Relaxed point defects in Ca3Mg8Rh3Ru (I4/mmm)

Each is one defect in a periodic cell, named by the atoms that it adds and removes. Nearby atoms may have rearranged, and its site needn't be the most stable one. Unless it was free, the lattice is the bulk crystal's, which may come from another functional.

One Rh vacancy (Ca12Mg32Rh11Ru4, net moment 0.6 μB), relaxed in r2SCAN:
59
Lattice="-9.4437 0 0 0 -9.4437 0 0 0 13.3862" pbc="T T T"
Ca -7.48 -7.48 0
Ca -1.964 -7.48 0
Rh -4.722 -4.722 0
Ru 0 -4.722 0
Ca -7.48 -1.964 0
Ca -1.964 -1.964 0
Ru -4.722 0 0
Mg -4.722 -6.949 1.567
Mg -6.949 -4.722 1.567
Mg -2.495 -4.722 1.567
Mg -4.722 -2.495 1.567
Mg 0 -6.252 2.257
Mg 0 -3.192 2.257
Mg -6.252 0 2.257
Mg -3.192 0 2.257
Ca 0 0 2.811
Rh -7.106 -7.106 3.312
Rh -2.338 -7.106 3.312
Rh -7.106 -2.338 3.312
Rh -2.338 -2.338 3.312
Ca -4.722 -4.722 3.925
Mg -4.722 -7.874 4.455
Mg -7.874 -4.722 4.455
Mg -1.57 -4.722 4.455
Mg -4.722 -1.57 4.455
Mg 0 -7.204 5.132
Mg 0 -2.239 5.132
Mg -7.204 0 5.132
Mg -2.239 0 5.132
Ca -6.67 -6.67 6.693
Ca -2.774 -6.67 6.693
Rh -4.722 -4.722 6.693
Ru 0 -4.722 6.693
Ca -6.67 -2.774 6.693
Ca -2.774 -2.774 6.693
Ru -4.722 0 6.693
Rh 0 0 6.693
Mg 0 -7.204 8.254
Mg 0 -2.239 8.254
Mg -7.204 0 8.254
Mg -2.239 0 8.254
Mg -4.722 -7.874 8.931
Mg -7.874 -4.722 8.931
Mg -1.57 -4.722 8.931
Mg -4.722 -1.57 8.931
Ca -4.722 -4.722 9.461
Rh -7.106 -7.106 10.074
Rh -2.338 -7.106 10.074
Rh -7.106 -2.338 10.074
Rh -2.338 -2.338 10.074
Ca 0 0 10.575
Mg 0 -6.252 11.129
Mg 0 -3.192 11.129
Mg -6.252 0 11.129
Mg -3.192 0 11.129
Mg -4.722 -6.949 11.819
Mg -6.949 -4.722 11.819
Mg -2.495 -4.722 11.819
Mg -4.722 -2.495 11.819
